Relaxed structures: F-43m CuI(110) on Pm-3m BaSnO3(110)

1 cell of CuI(110) on 1 of BaSnO3(110), with [1-10] along [001]; the film is strained by −2.6% and −2.6% in the plane and +2.7% along its normal. The learned potential PET-MAD placed the film on the substrate, for up to three pairs of terminations. DFT then relaxed up to 6 Å on each side of the interface, with the rest of the substrate held and the rest of the film rigid, and the same atoms of each slab alone.

The interface (7 Ba, 9 Cu, 9 I, 21 O and 7 Sn atoms), relaxed in r2SCAN+rVV10:
53
Lattice="4.1233 0 0 0 5.8312 0 0 0 53.76" pbc="T T F"
O 2.063 4.471 7.205
Ba 0.001 5.684 8.213
O 0.001 2.621 8.357
Sn 2.063 2.974 8.454
O 2.062 1.304 9.652
O 2.058 4.23 10.025
O 4.123 0.017 11.284
Ba 4.121 2.889 11.335
Sn 2.061 5.826 11.288
O 2.062 1.458 12.757
O 2.062 4.373 12.757
Ba 0 0 14.215
O 0 2.916 14.215
Sn 2.062 2.916 14.215
O 2.062 1.458 15.673
O 2.062 4.373 15.673
O 0 0 17.131
Sn 2.062 0 17.131
Ba 0 2.916 17.131
O 2.062 1.458 18.588
O 2.062 4.373 18.588
Ba 0 0 20.046
O 0 2.916 20.046
Sn 2.062 2.916 20.046
O 2.062 1.458 21.504
O 2.062 4.373 21.504
Ba 0 2.903 22.933
O 0 0.021 22.967
Sn 2.062 5.828 22.969
O 2.061 4.285 24.294
O 2.061 1.31 24.597
O 4.123 2.783 25.747
Sn 2.061 2.956 25.812
Ba 4.123 5.716 25.992
O 2.061 4.449 27.138
Cu 2.058 3.204 28.621
I 4.119 1.656 29.025
I 2.055 4.513 31.039
Cu 4.116 0.2 31.147
Cu 2.05 3.16 33.215
I 4.112 1.623 33.284
Cu 4.11 0.216 35.422
I 2.049 4.519 35.421
I 4.111 1.603 37.594
Cu 2.048 3.132 37.594
Cu 4.11 0.216 39.767
I 2.049 4.519 39.767
I 4.113 1.643 41.908
Cu 2.052 3.181 41.991
I 2.055 4.647 44.069
Cu 4.12 0.525 44.244
Cu 2.034 2.356 45.221
I 4.098 1.633 46.517

The strained slab of F-43m CuI(110) alone (9 Cu and 9 I atoms), relaxed in r2SCAN+rVV10:
18
Lattice="4.1233 0 0 0 5.8312 0 0 0 32" pbc="T T F"
I 4.079 1.604 7.077
Cu 2.015 2.325 8.375
Cu 4.112 0.497 9.351
I 2.044 4.618 9.524
Cu 2.041 3.152 11.603
I 4.102 1.613 11.687
Cu 4.098 0.186 13.828
I 2.038 4.489 13.827
I 4.099 1.573 16
Cu 2.037 3.102 16
Cu 4.098 0.186 18.173
I 2.038 4.489 18.173
I 4.102 1.613 20.314
Cu 2.041 3.151 20.397
I 2.044 4.618 22.476
Cu 4.109 0.496 22.65
Cu 2.023 2.326 23.627
I 4.086 1.604 24.923
